Relaxed structures: Pm-3m YMg(100) on I-42d ZnSnAs2(100)

9 cells of YMg(100) on 2 of ZnSnAs2(100), with [001] along [010]; the film is strained by +2.6% and +2.6% in the plane and −2.9% along its normal. The learned potential PET-MAD placed the film on the substrate, for up to three pairs of terminations. DFT then relaxed up to 6 Å on each side of the interface, with the rest of the substrate held and the rest of the film rigid, and the same atoms of each slab alone.

The interface (64 As, 36 Mg, 32 Sn, 36 Y and 32 Zn atoms), relaxed in r2SCAN+rVV10:
200
Lattice="11.7013 0 0 0 11.709 0 0 0 51.2" pbc="T T F"
Sn 5.369 6.289 6.772
Sn 11.219 6.289 6.772
Zn 5.843 0.044 8.43
Zn 11.693 0.044 8.43
As 1.626 1.674 8.552
As 7.476 1.674 8.552
As 4.205 10.082 8.573
As 10.055 10.082 8.573
As 0.973 6.69 8.949
As 6.824 6.69 8.949
As 4.992 4.964 8.969
As 10.843 4.964 8.969
Sn 2.871 0.051 10.181
Sn 8.722 0.051 10.181
Zn 0.171 2.835 10.151
Zn 6.022 2.835 10.151
Zn 3.015 5.795 10.243
Zn 8.865 5.795 10.243
Sn 5.757 8.783 10.263
Sn 11.607 8.783 10.263
As 1.502 4.369 11.56
As 7.352 4.369 11.56
As 4.541 1.495 11.651
As 10.391 1.495 11.651
As 4.187 7.327 11.75
As 10.038 7.327 11.75
As 1.461 10.225 11.82
As 7.312 10.225 11.82
Zn 0 0 13.152
Zn 5.851 0 13.152
Sn 2.925 2.927 13.152
Sn 8.776 2.927 13.152
Sn 0 5.854 13.152
Sn 5.851 5.854 13.152
Zn 2.925 8.782 13.152
Zn 8.776 8.782 13.152
As 4.388 10.245 14.477
As 10.239 10.245 14.477
As 1.325 1.464 14.614
As 7.176 1.464 14.614
As 1.6 7.318 14.614
As 7.451 7.318 14.614
As 4.388 4.391 14.752
As 10.239 4.391 14.752
Sn 2.925 0 16.077
Sn 8.776 0 16.077
Zn 0 2.927 16.077
Zn 5.851 2.927 16.077
Zn 2.925 5.854 16.077
Zn 8.776 5.854 16.077
Sn 0 8.782 16.077
Sn 5.851 8.782 16.077
As 1.463 4.391 17.402
As 7.313 4.391 17.402
As 4.526 1.464 17.54
As 10.376 1.464 17.54
As 4.25 7.318 17.54
As 10.101 7.318 17.54
As 1.463 10.245 17.677
As 7.313 10.245 17.677
Zn 0 0 19.002
Zn 5.851 0 19.002
Sn 2.925 2.927 19.002
Sn 8.776 2.927 19.002
Sn 0 5.854 19.002
Sn 5.851 5.854 19.002
Zn 2.925 8.782 19.002
Zn 8.776 8.782 19.002
As 4.388 10.245 20.327
As 10.239 10.245 20.327
As 1.325 1.464 20.465
As 7.176 1.464 20.465
As 1.6 7.318 20.465
As 7.451 7.318 20.465
As 4.388 4.391 20.603
As 10.239 4.391 20.603
Sn 2.925 0 21.928
Sn 8.776 0 21.928
Zn 0 2.927 21.928
Zn 5.851 2.927 21.928
Zn 2.925 5.854 21.928
Zn 8.776 5.854 21.928
Sn 0 8.782 21.928
Sn 5.851 8.782 21.928
As 1.463 4.391 23.253
As 7.313 4.391 23.253
As 4.526 1.464 23.39
As 10.376 1.464 23.39
As 4.25 7.318 23.39
As 10.101 7.318 23.39
As 1.463 10.245 23.528
As 7.313 10.245 23.528
Zn 0 0 24.853
Zn 5.851 0 24.853
Sn 2.925 2.927 24.853
Sn 8.776 2.927 24.853
Sn 0 5.854 24.853
Sn 5.851 5.854 24.853
Zn 2.925 8.782 24.853
Zn 8.776 8.782 24.853
As 4.311 10.353 26.13
As 10.078 10.375 26.148
As 1.381 1.48 26.285
As 1.515 7.349 26.284
As 7.114 1.458 26.415
As 10.287 4.425 26.422
As 7.186 7.532 26.399
As 4.47 4.31 26.525
Zn 8.849 6.08 27.348
Zn 2.73 5.645 27.481
Zn 0.302 3.173 27.601
Sn 11.64 8.97 27.663
Sn 3.351 0.511 27.777
Sn 8.427 11.427 27.99
Zn 5.952 2.945 28.064
Sn 4.222 8.729 28.145
Zn 1.937 10.153 28.732
As 10.867 1.351 28.889
As 7.776 4.466 28.939
As 9.941 7.502 29.177
As 1.416 4.835 29.367
Y 6.947 7.491 29.356
Sn 8.726 2.135 30.115
Y 10.422 4.716 30.092
Zn 9.021 9.736 30.234
Sn 1.189 2.242 30.392
As 5.174 2.103 30.523
As 5.297 9.674 30.55
As 5.07 6.03 30.779
Y 3.3 0.012 30.975
As 1.062 9.883 30.964
Y 3.119 7.948 31.062
Y 7.022 11.69 31.215
Y 3.296 4.077 31.407
Y 10.911 0.154 31.537
Y 6.878 4.112 31.547
Y 10.923 8.027 31.76
Mg 5.08 1.993 33.317
Mg 8.954 2.19 33.309
Mg 5.066 9.868 33.347
Mg 1.216 2.127 33.378
Mg 1.223 5.999 33.445
Mg 8.943 6.017 33.385
Mg 5.068 6.193 33.42
Mg 8.859 9.903 33.351
Mg 1.344 9.994 33.528
Y 7.058 0.179 35.215
Y 10.91 4.108 35.229
Y 3.18 0.213 35.282
Y 10.89 0.166 35.261
Y 3.168 4.065 35.278
Y 7.002 4.077 35.282
Y 3.109 7.973 35.306
Y 7.082 8.007 35.316
Y 10.91 8.018 35.315
Mg 1.187 2.14 37.117
Mg 5.087 2.14 37.117
Mg 8.988 2.14 37.117
Mg 1.187 6.043 37.117
Mg 5.087 6.043 37.117
Mg 8.988 6.043 37.117
Mg 1.187 9.946 37.117
Mg 5.087 9.946 37.117
Mg 8.988 9.946 37.117
Y 3.137 0.189 38.964
Y 7.037 0.189 38.964
Y 10.938 0.189 38.964
Y 3.137 4.092 38.964
Y 7.037 4.092 38.964
Y 10.938 4.092 38.964
Y 3.137 7.995 38.964
Y 7.037 7.995 38.964
Y 10.938 7.995 38.964
Mg 1.187 2.14 40.776
Mg 5.088 2.14 40.776
Mg 8.988 2.14 40.776
Mg 1.187 6.043 40.776
Mg 5.088 6.043 40.776
Mg 8.988 6.043 40.776
Mg 1.187 9.946 40.776
Mg 5.088 9.946 40.776
Mg 8.988 9.946 40.776
Y 3.134 0.188 42.632
Y 7.034 0.188 42.632
Y 10.935 0.188 42.632
Y 3.134 4.091 42.632
Y 7.034 4.091 42.632
Y 10.935 4.091 42.632
Y 3.134 7.994 42.632
Y 7.034 7.994 42.632
Y 10.935 7.994 42.632
Mg 1.186 2.139 44.496
Mg 5.086 2.139 44.496
Mg 8.987 2.139 44.496
Mg 1.186 6.042 44.496
Mg 5.086 6.042 44.496
Mg 8.987 6.042 44.496
Mg 1.186 9.945 44.496
Mg 5.086 9.945 44.496
Mg 8.987 9.945 44.496

The strained slab of Pm-3m YMg(100) alone (36 Mg and 36 Y atoms), relaxed in r2SCAN+rVV10:
72
Lattice="11.7013 0 0 0 11.709 0 0 0 25.92" pbc="T T F"
Y 3.141 0.259 6.551
Y 7.04 0.259 6.551
Y 10.942 0.258 6.551
Y 3.141 4.163 6.551
Y 7.041 4.162 6.551
Y 10.942 4.163 6.551
Y 3.14 8.066 6.551
Y 7.041 8.066 6.551
Y 10.942 8.065 6.552
Mg 1.191 2.211 8.305
Mg 5.091 2.211 8.305
Mg 8.992 2.21 8.304
Mg 1.191 6.114 8.307
Mg 5.091 6.114 8.306
Mg 8.991 6.114 8.306
Mg 1.191 10.016 8.307
Mg 5.091 10.016 8.307
Mg 8.991 10.017 8.306
Y 3.142 0.259 10.131
Y 7.042 0.259 10.13
Y 10.942 0.259 10.13
Y 3.141 4.161 10.131
Y 7.042 4.161 10.13
Y 10.942 4.161 10.13
Y 3.142 8.065 10.131
Y 7.043 8.065 10.131
Y 10.942 8.065 10.13
Mg 1.192 2.209 11.988
Mg 5.092 2.209 11.988
Mg 8.993 2.209 11.988
Mg 1.192 6.112 11.988
Mg 5.092 6.112 11.988
Mg 8.993 6.112 11.988
Mg 1.192 10.015 11.988
Mg 5.092 10.015 11.988
Mg 8.993 10.015 11.988
Y 3.142 0.258 13.835
Y 7.043 0.258 13.835
Y 10.943 0.258 13.835
Y 3.142 4.161 13.835
Y 7.043 4.161 13.835
Y 10.943 4.161 13.835
Y 3.142 8.064 13.835
Y 7.043 8.064 13.835
Y 10.943 8.064 13.835
Mg 1.192 2.209 15.646
Mg 5.093 2.209 15.646
Mg 8.993 2.209 15.646
Mg 1.192 6.112 15.646
Mg 5.093 6.112 15.646
Mg 8.993 6.112 15.646
Mg 1.192 10.015 15.646
Mg 5.093 10.015 15.646
Mg 8.993 10.015 15.646
Y 3.139 0.257 17.503
Y 7.04 0.257 17.503
Y 10.94 0.257 17.503
Y 3.139 4.16 17.503
Y 7.04 4.16 17.503
Y 10.94 4.16 17.503
Y 3.139 8.063 17.503
Y 7.04 8.063 17.503
Y 10.94 8.063 17.503
Mg 1.191 2.208 19.366
Mg 5.091 2.208 19.366
Mg 8.992 2.208 19.366
Mg 1.191 6.111 19.366
Mg 5.091 6.111 19.366
Mg 8.992 6.111 19.366
Mg 1.191 10.014 19.366
Mg 5.091 10.014 19.366
Mg 8.992 10.014 19.366

The interface (64 As, 36 Mg, 32 Sn, 36 Y and 32 Zn atoms), relaxed in r2SCAN+rVV10:
200
Lattice="11.7013 0 0 0 11.709 0 0 0 50.4" pbc="T T F"
As 1.032 0.709 6.513
As 6.883 0.709 6.513
As 5.17 10.6 6.538
As 11.02 10.6 6.538
Sn 0.461 8.628 8.074
Sn 6.312 8.628 8.074
Sn 3.039 11.505 8.058
Sn 8.89 11.505 8.058
Zn 0.359 2.326 8.206
Zn 6.209 2.326 8.206
Zn 2.297 6.576 8.483
Zn 8.147 6.576 8.483
As 1.407 4.38 9.239
As 7.258 4.38 9.239
As 4.421 1.465 9.545
As 10.271 1.465 9.545
As 4.326 7.476 9.466
As 10.176 7.476 9.466
As 1.544 10.243 9.812
As 7.394 10.243 9.812
Sn 5.789 5.855 10.928
Sn 11.64 5.855 10.928
Zn 5.836 0.019 10.975
Zn 11.687 0.019 10.975
Sn 2.889 2.984 10.97
Sn 8.739 2.984 10.97
Zn 2.964 8.775 11.042
Zn 8.815 8.775 11.042
As 4.388 10.245 12.303
As 10.239 10.245 12.303
As 1.325 1.464 12.44
As 7.176 1.464 12.44
As 1.6 7.318 12.44
As 7.451 7.318 12.44
As 4.388 4.391 12.578
As 10.239 4.391 12.578
Sn 2.925 0 13.903
Sn 8.776 0 13.903
Zn 0 2.927 13.903
Zn 5.851 2.927 13.903
Zn 2.925 5.854 13.903
Zn 8.776 5.854 13.903
Sn 0 8.782 13.903
Sn 5.851 8.782 13.903
As 1.463 4.391 15.228
As 7.313 4.391 15.228
As 4.526 1.464 15.366
As 10.376 1.464 15.366
As 4.25 7.318 15.366
As 10.101 7.318 15.366
As 1.463 10.245 15.503
As 7.313 10.245 15.503
Zn 0 0 16.828
Zn 5.851 0 16.828
Sn 2.925 2.927 16.828
Sn 8.776 2.927 16.828
Sn 0 5.854 16.828
Sn 5.851 5.854 16.828
Zn 2.925 8.782 16.828
Zn 8.776 8.782 16.828
As 4.388 10.245 18.153
As 10.239 10.245 18.153
As 1.325 1.464 18.291
As 7.176 1.464 18.291
As 1.6 7.318 18.291
As 7.451 7.318 18.291
As 4.388 4.391 18.429
As 10.239 4.391 18.429
Sn 2.925 0 19.754
Sn 8.776 0 19.754
Zn 0 2.927 19.754
Zn 5.851 2.927 19.754
Zn 2.925 5.854 19.754
Zn 8.776 5.854 19.754
Sn 0 8.782 19.754
Sn 5.851 8.782 19.754
As 1.463 4.391 21.079
As 7.313 4.391 21.079
As 4.526 1.464 21.216
As 10.376 1.464 21.216
As 4.25 7.318 21.216
As 10.101 7.318 21.216
As 1.463 10.245 21.354
As 7.313 10.245 21.354
Zn 0 0 22.679
Zn 5.851 0 22.679
Sn 2.925 2.927 22.679
Sn 8.776 2.927 22.679
Sn 0 5.854 22.679
Sn 5.851 5.854 22.679
Zn 2.925 8.782 22.679
Zn 8.776 8.782 22.679
As 4.388 10.245 24.004
As 10.239 10.245 24.004
As 1.325 1.464 24.142
As 7.176 1.464 24.142
As 1.6 7.318 24.142
As 7.451 7.318 24.142
As 4.388 4.391 24.279
As 10.239 4.391 24.279
Zn 2.829 5.76 25.453
Sn 5.908 8.878 25.546
Sn 2.991 0.015 25.598
Zn 5.885 2.937 25.646
Zn 8.707 5.802 25.554
Sn 0.075 8.87 25.572
Zn 11.672 2.889 25.696
Sn 8.813 0.041 25.813
As 4.149 7.356 26.694
As 10.072 7.41 26.796
As 1.475 4.462 26.936
As 7.212 4.511 27.033
As 4.664 1.316 27.126
As 1.537 10.261 27.298
As 10.402 1.537 27.474
As 7.061 10.358 27.463
Zn 8.289 8.35 28.057
Zn 3.664 9.164 28.144
Sn 2.564 2.458 28.241
Sn 11.195 5.563 28.26
Sn 5.898 6.477 28.325
Zn 0.528 0.161 28.901
Sn 8.544 3.174 28.859
Zn 4.391 11.358 29.194
As 0.612 7.462 30.123
As 4.483 3.366 30.158
Y 6.244 9.137 30.223
As 8.428 7.281 30.286
As 0.498 3.407 30.459
Y 2.495 5.368 30.529
Y 2.302 9.635 30.646
Y 6.395 1.411 30.654
Y 10.211 1.486 30.741
Y 10.274 9.323 30.755
Y 6.489 5.254 30.988
Y 2.41 1.521 31.111
Y 10.312 5.375 31.066
Mg 4.547 11.181 32.643
Mg 4.385 7.415 32.698
Mg 8.226 11.17 32.669
Mg 0.59 7.394 32.816
Mg 0.397 11.264 32.85
Mg 8.309 3.374 32.919
Mg 4.381 3.46 32.863
Mg 8.24 7.496 32.882
Mg 0.534 3.467 33.045
Y 6.323 1.483 34.63
Y 2.474 9.401 34.594
Y 2.498 1.397 34.69
Y 10.203 1.455 34.665
Y 6.354 5.432 34.674
Y 10.181 5.439 34.698
Y 2.502 5.461 34.666
Y 6.309 9.337 34.677
Y 10.258 9.329 34.66
Mg 0.494 3.463 36.503
Mg 4.394 3.463 36.503
Mg 8.295 3.463 36.503
Mg 0.494 7.366 36.503
Mg 4.394 7.366 36.503
Mg 8.295 7.366 36.503
Mg 0.494 11.269 36.503
Mg 4.394 11.269 36.503
Mg 8.295 11.269 36.503
Y 2.444 1.511 38.35
Y 6.345 1.511 38.35
Y 10.245 1.511 38.35
Y 2.444 5.414 38.35
Y 6.345 5.414 38.35
Y 10.245 5.414 38.35
Y 2.444 9.317 38.35
Y 6.345 9.317 38.35
Y 10.245 9.317 38.35
Mg 0.495 3.462 40.162
Mg 4.395 3.462 40.162
Mg 8.295 3.462 40.162
Mg 0.495 7.365 40.162
Mg 4.395 7.365 40.162
Mg 8.295 7.365 40.162
Mg 0.495 11.268 40.162
Mg 4.395 11.268 40.162
Mg 8.295 11.268 40.162
Y 2.441 1.511 42.018
Y 6.342 1.511 42.018
Y 10.242 1.511 42.018
Y 2.441 5.414 42.018
Y 6.342 5.414 42.018
Y 10.242 5.414 42.018
Y 2.441 9.317 42.018
Y 6.342 9.317 42.018
Y 10.242 9.317 42.018
Mg 0.493 3.461 43.882
Mg 4.394 3.461 43.882
Mg 8.294 3.461 43.882
Mg 0.493 7.364 43.882
Mg 4.394 7.364 43.882
Mg 8.294 7.364 43.882
Mg 0.493 11.267 43.882
Mg 4.394 11.267 43.882
Mg 8.294 11.267 43.882
